Relaxed structures from a DFT study of these cases:
- Ti on In's site with added H near the interface of amorphous HfO2 on amorphous In3GaZn2O8
- Ti on In's site near the interface of amorphous HfO2 on amorphous In3GaZn2O8

They can include metastable forms and reference structures, such as a clean host or a free molecule. Learned potentials proposed many of the starting structures, and made any amorphous part.

A periodic cell (Ga10HHf40In29O160TiZn20, charge +2), relaxed in r2SCAN:
261
Lattice="11 0 0 0 11 0 0 0 26.6804" pbc="T T T"
O 4.35 5.759 0.334
In 1.725 9.261 0.253
O 5.052 0.034 0.527
Ga 0.846 4.09 0.75
O 3.473 8.277 0.736
In 9.638 1.846 0.948
O 10.521 5.407 0.925
Zn 5.031 1.898 1.082
O 0.41 7.801 1.141
O 7.008 5.326 1.419
Zn 6.909 7.412 1.424
O 7.415 9.656 1.47
O 8.859 7.351 1.613
In 9.604 9.404 1.784
O 0.58 2.626 1.925
O 0.688 10.238 1.892
In 1.885 0.969 1.969
O 1.948 5.057 1.997
In 4.857 9.521 1.958
In 3.656 6.524 2.114
Zn 7.203 0.459 2.172
In 8.88 5.26 2.331
O 3.559 2.174 2.436
Zn 5.9 4.135 2.397
Ga 0.73 6.455 2.407
O 9.221 0.42 2.468
O 6.417 2.299 2.486
O 9.139 3.205 2.789
O 5.386 7.625 2.77
O 3.117 10.422 2.957
Zn 3.02 3.818 3.304
O 2.108 7.34 3.319
O 4.604 5.025 3.462
O 5.789 10.747 3.51
O 10.51 5.905 3.674
In 1.504 9.254 3.659
Zn 4.238 0.874 3.834
Zn 7.709 2.433 3.948
O 10.26 9.107 3.899
In 10.986 3.42 3.987
O 7.891 5.615 4.25
O 0.686 1.31 4.273
In 9.946 0.161 4.481
In 5.802 6.548 4.635
In 9.234 7.377 4.637
O 1.856 3.947 4.821
O 8.011 0.706 4.941
O 7.283 8.087 4.896
In 6.666 9.961 5.254
O 3.501 1.381 5.502
O 7.046 3.094 5.687
O 9.809 3.689 5.678
O 3.86 6.892 5.653
O 1.83 9.283 5.745
Ga 8.094 4.641 5.859
In 1.537 1.19 6.219
In 2.596 5.274 6.226
Ga 3.4 8.518 6.305
O 4.759 9.759 6.271
O 6.297 5.489 6.375
O 10.655 0.051 6.506
O 9.886 7.893 6.548
Ga 4.269 0.447 6.9
In 7.634 1.429 6.941
Zn 5.472 3.604 6.856
Zn 0.257 9.178 6.915
O 7.441 10.357 7.177
O 5.57 1.606 7.444
O 3.827 4.291 7.544
O 8.764 5.292 7.504
O 1.035 5.526 7.544
In 10.567 3.965 7.69
O 2.746 0.274 7.906
O 0.858 2.242 7.942
Ga 9.136 7.036 7.943
O 9.065 2.317 8.106
Zn 6.464 5.994 8.193
O 3.083 8.054 8.181
H 3.878 7.595 8.519
In 10.335 0.566 8.551
O 7.511 7.537 8.774
O 0.557 9.706 8.801
O 6.299 4.139 8.906
Zn 1.392 6.607 9.108
In 7.055 9.706 9.072
O 10.395 7.001 9.301
Zn 5.425 1.294 9.441
Zn 2.145 1.874 9.367
In 2.659 9.771 9.51
In 4.286 4.44 9.595
O 4.971 10.359 9.604
O 7.293 1.135 9.719
O 9.102 10.009 9.678
In 8.005 3.323 9.764
O 10.03 4.226 9.818
O 3.982 2.41 9.896
O 5.105 6.602 9.916
Ga 10.526 8.793 10.22
O 2.72 5.734 10.313
O 10.463 1.156 10.519
O 1.403 8.051 10.632
O 2.373 0.354 10.807
Ga 9.762 5.88 10.802
In 7.031 7.109 10.999
O 1.66 2.923 11.156
O 7.957 5.263 11.179
O 6.769 9.153 11.168
In 8.558 0.519 11.266
Ti 3.843 7.049 11.306
O 9.177 7.647 11.331
O 3.782 8.829 11.384
In 10.605 2.993 11.589
Ga 5.223 10.105 11.553
O 8.49 2.667 11.758
Zn 0.789 0.349 11.884
In 3.583 1.886 11.949
O 10.822 9.646 12.043
O 4.074 4.066 12.061
In 2.023 4.719 12.126
O 5.459 0.881 12.223
O 10.887 5.229 12.164
O 5.361 6.74 12.516
In 1.306 8.253 12.737
Zn 8.013 4.172 12.906
O 2.747 6.589 12.957
O 10.804 1.479 13.144
In 9.134 8.772 13.104
O 8.136 10.696 13.097
Ga 4.963 5.067 13.298
O 2.597 0.976 13.566
O 5.17 9.825 13.584
O 6.375 4.08 13.829
O 10.709 7.455 13.844
O 1.212 3.895 13.95
O 7.708 7.631 14.011
Zn 5.878 8.059 14.002
Hf 6.329 0.42 14.247
Zn 3.361 10.352 14.347
O 9.174 4.537 14.404
Hf 10.932 5.537 14.379
O 2.285 8.707 14.544
Zn 9.728 0.678 14.662
Hf 1.146 1.98 14.715
O 4.276 5.308 15
O 5.185 1.922 15.108
O 8.024 0.475 15.431
Hf 3.143 7.037 15.404
O 0.451 10.903 15.357
Zn 8.249 6.708 15.575
O 10.402 2.392 15.662
O 4.921 7.973 15.673
Hf 5.787 3.9 15.817
O 1.469 5.933 15.761
O 5.763 10.705 16.112
O 2.437 2.337 16.229
O 9.973 5.942 16.231
O 3.064 10.682 16.275
O 7.451 2.832 16.417
Hf 9.243 3.848 16.443
O 6.901 5.474 16.392
Hf 1.309 9.744 16.724
Hf 4.298 1.168 16.854
O 7.655 7.963 17.036
O 2.477 7.846 17.235
Hf 5.824 8.942 17.221
Hf 7.8 0.956 17.361
O 4.577 3.42 17.351
O 10.787 8.28 17.378
O 0.155 4.124 17.56
Hf 0.632 6.394 17.627
O 9.493 10.709 17.674
Hf 2.05 3.324 17.908
O 9.249 2.118 18.242
O 8.64 4.682 18.206
O 5.928 1.279 18.287
Hf 9.044 8.826 18.349
Hf 7.08 6.031 18.362
O 5.307 7.402 18.435
O 4.494 9.93 18.516
O 7.224 10.054 18.509
O 1.275 10.689 18.484
O 3.355 1.856 18.673
O 2.184 5.21 18.686
O 0.897 2.166 19.126
Hf 10.483 0.594 19.252
O 5.983 4.803 19.325
Hf 5.229 2.997 19.448
Hf 10.073 3.715 19.435
Hf 3.635 8.181 19.425
O 10.692 5.899 19.486
O 8.344 7.213 19.495
O 1.526 7.757 19.751
O 10.018 9.505 20.004
Hf 5.901 10.727 20.044
Hf 2.498 0.698 20.123
O 6.832 2.421 20.483
Hf 1.545 5.809 20.632
O 4.519 1.058 20.734
O 9.821 1.982 20.707
O 8.716 4.526 20.721
O 3.647 6.574 20.651
O 2.722 9.744 20.76
O 5.075 9.052 20.905
O 0.628 0.212 21.017
O 0.493 4.025 21.035
O 4.295 3.7 21.14
Hf 9.304 6.368 21.147
Hf 0.709 9.094 21.205
O 7.336 10.662 21.381
O 2.298 1.952 21.732
O 0.116 7.002 21.87
Hf 7.503 3.474 21.974
Hf 0.31 2.174 22.095
O 8.034 7.626 22.092
Hf 4.412 5.504 22.227
O 6.428 5.199 22.382
O 2.27 5.654 22.53
Hf 3.906 9.153 22.616
Hf 4.157 2.167 22.664
Hf 8.215 9.537 22.669
O 1.969 8.578 22.835
O 10.229 9.412 22.802
O 4.204 0.051 23.123
O 8.882 5.39 23.081
O 6.203 2.365 23.247
O 8.911 2.625 23.272
O 4.808 7.382 23.274
O 4.044 4.065 23.629
O 0.605 0.692 23.726
O 0.447 3.275 23.822
Hf 7.274 6.591 23.802
Hf 1.36 6.872 23.828
O 7.283 8.653 24.267
O 8.619 10.929 24.261
Hf 9.731 4.223 24.546
O 3.222 1.853 24.569
Hf 7.531 1.715 24.68
Hf 10.516 10.262 24.693
O 6.139 0.2 24.933
O 10.944 5.92 24.916
O 3.747 9.213 24.866
O 5.764 5.805 24.996
O 2.811 6.31 25.054
O 0.588 8.511 25.245
Hf 4.132 0.136 25.27
Hf 1.18 1.911 25.27
O 8.057 3.514 25.496
O 8.417 6.267 25.5
Hf 3.865 4.328 25.602
Hf 4.494 7.39 25.593
Hf 7.292 9.89 26.066
O 10.847 0.584 26.202
O 10.61 3.143 26.205
O 9.297 9.154 26.222
O 2.183 3.513 26.299
Zn 6.777 4.704 26.295
O 5.303 3.171 26.365
Hf 10.043 7.121 26.359
O 2.385 0.323 26.514
O 6.042 8.304 26.558
O 7.928 0.97 26.658

A periodic cell (Ga10HHf40In29O160TiZn20, charge +2), relaxed in r2SCAN:
261
Lattice="11 0 0 0 11 0 0 0 26.6804" pbc="T T T"
O 4.353 5.739 0.336
In 1.732 9.248 0.268
O 5.077 0.007 0.518
Ga 0.849 4.08 0.749
O 3.484 8.26 0.74
O 10.531 5.4 0.927
In 9.644 1.828 0.956
Zn 5.083 1.876 1.065
O 0.411 7.792 1.139
O 7.011 5.299 1.437
Zn 6.919 7.388 1.416
O 7.431 9.646 1.482
O 8.866 7.339 1.582
In 9.629 9.384 1.804
O 0.596 2.608 1.92
O 0.721 10.212 1.925
In 1.904 0.95 1.966
O 1.952 5.041 2.005
In 4.879 9.505 1.962
In 3.674 6.506 2.12
Zn 7.238 0.423 2.24
In 8.896 5.273 2.341
O 3.585 2.161 2.401
Ga 0.745 6.455 2.41
O 9.252 0.402 2.487
O 6.424 2.266 2.513
Zn 5.926 4.112 2.451
O 9.153 3.206 2.775
O 5.411 7.611 2.774
O 3.152 10.417 2.954
Zn 3.033 3.791 3.279
O 2.13 7.327 3.317
O 4.607 5.015 3.48
O 5.818 10.709 3.541
O 10.535 5.908 3.687
In 1.566 9.245 3.714
Zn 4.288 0.88 3.8
O 10.289 9.082 3.915
Zn 7.757 2.415 3.952
In 10.999 3.412 3.969
O 7.924 5.645 4.241
O 0.691 1.304 4.274
In 9.987 0.117 4.526
In 5.818 6.569 4.643
In 9.293 7.373 4.73
O 1.887 3.87 4.824
O 8.056 0.689 4.95
O 7.325 8.074 4.973
In 6.679 9.947 5.303
O 3.556 1.399 5.465
O 7.08 3.089 5.67
O 9.823 3.696 5.66
O 3.892 6.904 5.685
Ga 8.118 4.644 5.828
O 1.895 9.275 5.782
In 1.588 1.297 6.19
In 2.657 5.251 6.167
O 6.316 5.438 6.327
O 4.783 9.743 6.353
Ga 3.417 8.475 6.49
O 10.756 0.057 6.557
O 10.001 7.97 6.608
Ga 4.317 0.47 6.864
In 7.664 1.457 6.939
Zn 5.489 3.625 6.912
Zn 0.409 9.219 7.047
O 7.482 10.392 7.192
O 5.6 1.639 7.438
O 8.818 5.396 7.449
O 1.042 5.522 7.423
O 3.801 4.29 7.583
In 10.569 4.004 7.672
O 2.79 0.388 7.88
O 0.879 2.308 7.922
Ga 9.284 7.1 8.011
O 9.092 2.368 8.094
Zn 6.609 6.028 8.084
O 2.969 8.088 8.285
In 10.371 0.618 8.548
Zn 1.548 6.741 8.803
O 7.632 7.567 8.794
O 6.323 4.174 8.906
O 0.648 9.716 9.011
In 7.118 9.711 9.078
H 4.519 7.21 9.17
Zn 2.188 1.98 9.315
Zn 5.469 1.393 9.441
O 10.621 7.096 9.357
In 2.839 9.901 9.426
O 5.191 6.563 9.476
In 4.286 4.559 9.622
O 5.09 10.44 9.58
O 7.33 1.232 9.749
O 9.123 10.103 9.653
In 8.014 3.366 9.767
O 10.001 4.332 9.806
O 4.002 2.504 9.883
Ga 10.495 8.878 10.344
O 2.647 6.042 10.4
O 10.471 1.304 10.479
O 2.379 0.458 10.754
Ga 9.763 5.974 10.803
In 6.785 7.052 10.961
O 1.634 3.008 11.157
O 7.925 5.348 11.192
O 9.166 7.711 11.243
O 6.775 9.104 11.207
In 8.621 0.608 11.279
O 3.776 8.985 11.266
O 1.269 8.189 11.481
Ga 5.244 10.14 11.547
In 10.581 3.106 11.605
Ti 2.903 7.457 11.665
Zn 0.771 0.472 11.764
O 8.505 2.746 11.782
In 3.573 1.933 11.924
O 4.022 4.125 12.004
O 10.447 9.939 12.049
In 1.994 4.794 12.115
O 5.411 0.917 12.213
O 10.848 5.298 12.186
O 5.104 6.816 12.39
Zn 8.009 4.263 12.912
In 8.692 8.805 12.934
O 7.924 10.779 13.022
O 10.829 1.522 13.158
Ga 4.923 5.167 13.217
O 2.528 6.572 13.288
In 0.708 9.026 13.481
O 2.569 1.026 13.575
O 5.134 9.857 13.584
O 6.339 4.17 13.759
O 7.489 7.521 13.94
O 10.33 7.577 13.943
Zn 5.664 8.005 13.921
O 1.204 4.019 13.96
Hf 6.3 0.448 14.233
O 9.253 4.479 14.388
Hf 10.876 5.695 14.37
Zn 3.399 10.435 14.401
Hf 1.184 2.184 14.633
Zn 9.787 0.635 14.729
O 2.355 8.758 14.68
O 4.262 5.289 14.971
O 5.157 1.965 15.068
O 0.279 10.375 15.146
O 8.026 0.416 15.41
Hf 3.111 6.969 15.391
Zn 8.196 6.762 15.54
O 10.485 2.272 15.713
O 4.859 7.971 15.676
Hf 5.792 3.922 15.753
O 1.381 5.992 15.802
O 5.709 10.739 16.108
O 2.433 2.449 16.206
O 9.902 5.942 16.238
O 7.475 2.816 16.327
O 2.954 10.822 16.288
Hf 9.271 3.818 16.425
O 6.877 5.488 16.374
Hf 4.293 1.24 16.842
Hf 1.347 9.649 16.775
O 7.627 7.984 17.011
Hf 5.786 8.945 17.198
Hf 7.781 0.945 17.33
O 4.64 3.417 17.33
O 2.448 7.881 17.28
O 10.755 8.26 17.425
O 0.115 4.119 17.562
Hf 0.561 6.385 17.672
O 9.478 10.706 17.659
Hf 2 3.326 17.926
O 9.219 2.107 18.231
O 8.604 4.645 18.172
O 5.919 1.287 18.279
Hf 7.059 6.021 18.343
Hf 9.003 8.83 18.349
O 5.287 7.402 18.419
O 4.462 9.919 18.506
O 7.196 10.06 18.491
O 1.244 10.667 18.49
O 3.335 1.887 18.667
O 2.146 5.209 18.685
O 0.863 2.145 19.119
Hf 10.452 0.578 19.255
O 5.965 4.821 19.34
Hf 5.227 3.006 19.443
Hf 10.021 3.695 19.442
Hf 3.612 8.168 19.422
O 10.649 5.873 19.504
O 8.322 7.201 19.479
O 1.49 7.739 19.763
O 9.983 9.507 20.008
Hf 5.877 10.716 20.033
Hf 2.478 0.693 20.109
O 6.816 2.426 20.487
O 3.62 6.559 20.646
O 4.498 1.048 20.719
O 9.791 1.968 20.707
O 8.675 4.524 20.709
Hf 1.517 5.798 20.651
O 2.699 9.736 20.752
O 5.052 9.04 20.894
O 0.609 0.204 21.015
O 0.469 4.005 21.03
O 4.279 3.692 21.136
Hf 9.275 6.361 21.153
Hf 0.685 9.087 21.208
O 7.307 10.647 21.376
O 2.28 1.94 21.724
O 0.092 6.986 21.876
Hf 7.484 3.47 21.988
Hf 0.29 2.159 22.096
O 8.013 7.626 22.091
Hf 4.399 5.495 22.222
O 6.413 5.194 22.389
O 2.254 5.644 22.537
Hf 3.893 9.142 22.612
Hf 4.143 2.157 22.657
Hf 8.197 9.538 22.674
O 1.954 8.569 22.829
O 10.213 9.401 22.805
O 4.197 0.04 23.117
O 8.867 5.378 23.076
O 6.189 2.355 23.247
O 8.902 2.618 23.272
O 4.796 7.372 23.269
O 4.033 4.056 23.625
O 0.594 0.682 23.727
O 0.439 3.262 23.819
Hf 7.264 6.587 23.808
Hf 1.355 6.867 23.841
O 7.274 8.649 24.274
O 8.616 10.928 24.261
Hf 9.726 4.215 24.548
O 3.214 1.839 24.562
Hf 7.523 1.711 24.687
Hf 10.509 10.251 24.7
O 6.138 0.192 24.928
O 10.938 5.908 24.915
O 3.746 9.201 24.863
O 5.761 5.798 25.002
O 2.809 6.304 25.06
O 0.589 8.502 25.249
Hf 4.132 0.124 25.265
Hf 1.177 1.9 25.269
O 8.05 3.513 25.492
O 8.414 6.26 25.496
Hf 3.871 4.312 25.6
Hf 4.492 7.382 25.6
Hf 7.288 9.892 26.083
O 10.856 0.567 26.211
O 10.606 3.129 26.205
O 9.295 9.152 26.223
O 5.313 3.144 26.338
O 2.182 3.507 26.291
Zn 6.772 4.694 26.309
Hf 10.039 7.118 26.36
O 2.394 0.307 26.515
O 6.044 8.293 26.568
O 7.931 0.966 26.657

A periodic cell (Ga10HHf40In29O160TiZn20), relaxed in r2SCAN:
261
Lattice="11 0 0 0 11 0 0 0 26.6804" pbc="T T T"
In 1.725 9.248 0.234
O 4.351 5.753 0.331
O 5.064 0.032 0.492
O 3.471 8.266 0.718
Ga 0.834 4.093 0.753
O 10.508 5.409 0.927
In 9.625 1.836 0.969
Zn 5.099 1.886 1.09
O 0.403 7.804 1.136
O 7.013 5.295 1.435
Zn 6.892 7.37 1.408
O 7.383 9.688 1.483
O 8.837 7.352 1.566
In 9.576 9.409 1.785
O 0.665 10.266 1.831
In 1.919 0.98 1.875
O 0.595 2.611 1.923
In 4.886 9.515 1.927
O 1.944 5.077 1.973
In 3.656 6.524 2.115
Zn 7.21 0.426 2.337
O 3.583 2.183 2.414
In 8.889 5.273 2.361
Ga 0.729 6.467 2.416
O 9.212 0.417 2.509
O 6.443 2.281 2.53
Zn 5.931 4.12 2.472
O 9.152 3.206 2.777
O 5.39 7.62 2.759
O 3.124 10.439 2.834
Zn 3.025 3.819 3.287
O 2.107 7.376 3.298
O 4.607 5.034 3.467
In 1.486 9.302 3.572
O 5.75 10.71 3.56
O 10.496 5.955 3.675
Zn 4.19 0.851 3.831
O 10.23 9.086 3.858
Zn 7.766 2.455 4.002
In 0 3.346 4.013
O 0.617 1.27 4.319
O 7.881 5.625 4.259
In 9.907 0.085 4.569
In 5.779 6.583 4.663
In 9.244 7.385 4.698
O 1.847 4.014 4.761
O 7.288 8.108 4.896
O 7.977 0.695 4.981
In 6.605 9.945 5.331
O 3.471 1.326 5.504
O 9.767 3.657 5.642
O 3.816 6.927 5.619
O 1.848 9.577 5.58
O 7.03 3.113 5.71
Ga 8.081 4.663 5.886
In 1.517 0.939 6.219
In 2.585 5.285 6.231
Ga 3.246 8.526 6.302
O 6.319 5.547 6.393
O 4.712 9.685 6.36
O 9.956 7.878 6.585
O 10.617 10.887 6.573
Ga 4.258 0.414 6.91
Zn 5.481 3.631 6.886
In 7.583 1.435 6.997
Zn 0.458 9.038 7.063
O 7.36 10.364 7.239
O 5.524 1.606 7.441
O 3.837 4.32 7.532
O 8.822 5.273 7.503
O 1.002 5.407 7.531
In 10.573 3.883 7.67
O 2.223 8.135 7.799
O 2.743 0.213 7.922
O 0.843 2.133 7.909
Ga 9.176 7.005 7.965
O 9.071 2.312 8.082
Zn 6.342 6.078 8.216
In 10.288 0.564 8.562
O 7.559 7.524 8.774
O 6.312 4.136 8.854
Zn 1.454 6.646 8.97
O 0.422 9.747 9.008
In 6.936 9.592 9.096
Zn 2.123 1.843 9.354
O 10.452 7.059 9.354
In 2.593 9.685 9.444
Zn 5.415 1.321 9.455
H 3.959 8.319 9.508
In 4.311 4.429 9.604
O 7.273 1.353 9.737
O 8.915 10.079 9.717
O 5.009 10.421 9.684
In 8.021 3.399 9.781
O 10.042 4.23 9.821
O 3.948 2.41 9.887
O 5.209 6.499 9.871
Ga 10.267 8.848 10.227
O 2.758 5.693 10.285
O 10.394 1.173 10.532
O 1.817 7.889 10.699
O 2.355 0.321 10.759
Ga 9.789 5.89 10.804
Ti 3.738 7.341 10.902
In 6.954 7.035 11.108
O 1.649 2.922 11.159
O 7.987 5.254 11.186
O 6.656 9.066 11.208
In 8.457 0.609 11.265
O 9.108 7.65 11.329
In 10.622 2.998 11.637
Ga 5.167 10.099 11.628
Zn 0.739 0.306 11.783
O 8.522 2.708 11.83
In 3.553 1.859 11.936
O 3.702 8.941 11.873
O 10.87 9.537 11.954
O 4.045 4.003 12.102
In 2.045 4.761 12.093
O 10.897 5.258 12.166
O 5.462 0.872 12.254
O 5.179 6.761 12.473
In 1.406 8.296 12.786
Zn 8.089 4.233 12.948
O 10.854 1.407 13.141
In 9.124 8.762 13.119
O 8.138 10.676 13.059
Ga 4.951 5.087 13.238
O 2.267 6.437 13.426
O 2.649 0.958 13.595
O 5.278 9.858 13.744
O 6.405 4.146 13.781
O 1.198 3.851 13.922
O 10.697 7.548 13.901
O 7.662 7.569 13.946
Zn 5.805 7.993 13.957
Hf 6.384 0.439 14.253
O 9.278 4.622 14.404
Hf 0.088 5.624 14.383
Zn 3.421 10.327 14.36
Zn 9.785 0.682 14.674
Hf 1.195 1.978 14.691
O 2.263 8.748 14.693
O 4.318 5.29 14.987
O 5.212 1.945 15.089
O 8.092 0.415 15.414
Hf 3.117 6.95 15.39
O 0.486 10.912 15.387
Zn 8.3 6.702 15.518
O 10.431 2.396 15.658
O 4.888 7.96 15.675
Hf 5.832 3.908 15.759
O 1.526 5.814 15.943
O 2.465 2.383 16.226
O 10.035 5.982 16.249
O 5.862 10.794 16.207
O 7.509 2.813 16.347
O 3.124 10.727 16.302
Hf 9.29 3.875 16.403
O 6.954 5.468 16.364
Hf 1.379 9.731 16.681
Hf 4.341 1.229 16.849
O 7.656 7.968 16.998
Hf 5.814 8.94 17.188
Hf 7.792 0.933 17.33
O 4.678 3.421 17.337
O 2.503 7.826 17.307
O 10.809 8.306 17.381
O 0.119 4.102 17.605
Hf 0.634 6.432 17.691
O 9.483 10.699 17.663
Hf 2.005 3.33 17.906
O 8.627 4.655 18.194
O 5.947 1.294 18.325
O 9.231 2.083 18.269
Hf 7.085 6.027 18.331
Hf 9.039 8.822 18.321
O 5.317 7.402 18.425
O 4.495 9.907 18.526
O 7.226 10.032 18.521
O 1.294 10.678 18.478
O 3.361 1.906 18.675
O 2.181 5.174 18.749
O 0.893 2.141 19.128
Hf 10.483 0.57 19.236
O 5.983 4.835 19.339
Hf 5.238 3.019 19.439
Hf 10.033 3.684 19.435
Hf 3.604 8.156 19.366
O 10.673 5.878 19.512
O 8.345 7.203 19.473
O 1.481 7.721 19.745
O 10.011 9.491 19.994
Hf 5.901 10.711 20.032
Hf 2.501 0.685 20.084
O 6.825 2.461 20.508
O 4.518 1.052 20.723
O 9.818 1.948 20.715
O 8.7 4.524 20.725
Hf 1.523 5.782 20.653
O 3.623 6.596 20.664
O 2.719 9.713 20.731
O 5.09 9.05 20.917
O 0.638 0.192 21.008
O 0.473 4.002 21.046
O 4.284 3.709 21.138
Hf 9.289 6.366 21.137
Hf 0.701 9.083 21.191
O 7.335 10.679 21.382
O 2.297 1.94 21.71
O 0.096 6.989 21.891
Hf 7.488 3.498 21.997
Hf 0.312 2.155 22.079
O 8.023 7.63 22.087
Hf 4.399 5.508 22.218
O 6.412 5.22 22.387
O 2.258 5.643 22.546
Hf 4.148 2.167 22.642
Hf 3.904 9.144 22.585
Hf 8.204 9.543 22.663
O 1.96 8.571 22.824
O 10.219 9.414 22.795
O 4.191 0.045 23.105
O 8.862 5.385 23.081
O 6.186 2.375 23.253
O 8.899 2.627 23.278
O 4.797 7.379 23.28
O 4.039 4.071 23.629
O 0.603 0.684 23.717
O 0.432 3.267 23.815
Hf 7.263 6.603 23.803
Hf 1.346 6.875 23.828
O 8.616 10.935 24.246
O 7.272 8.663 24.268
O 3.211 1.856 24.547
Hf 9.721 4.225 24.547
Hf 7.529 1.721 24.675
Hf 10.503 10.268 24.687
O 6.137 0.201 24.906
O 10.934 5.917 24.919
O 3.741 9.214 24.858
O 5.764 5.808 25.003
O 2.8 6.315 25.06
Hf 4.129 0.139 25.241
O 0.572 8.513 25.236
Hf 1.165 1.919 25.254
O 8.042 3.527 25.488
O 8.409 6.277 25.492
Hf 3.862 4.322 25.602
Hf 4.486 7.391 25.586
Hf 7.274 9.916 26.079
O 10.835 0.599 26.187
O 10.599 3.146 26.21
O 9.281 9.172 26.224
O 2.176 3.507 26.298
Zn 6.758 4.694 26.309
O 5.298 3.155 26.352
Hf 10.026 7.126 26.366
O 2.378 0.317 26.472
O 7.935 0.976 26.632
O 6.035 8.308 26.566
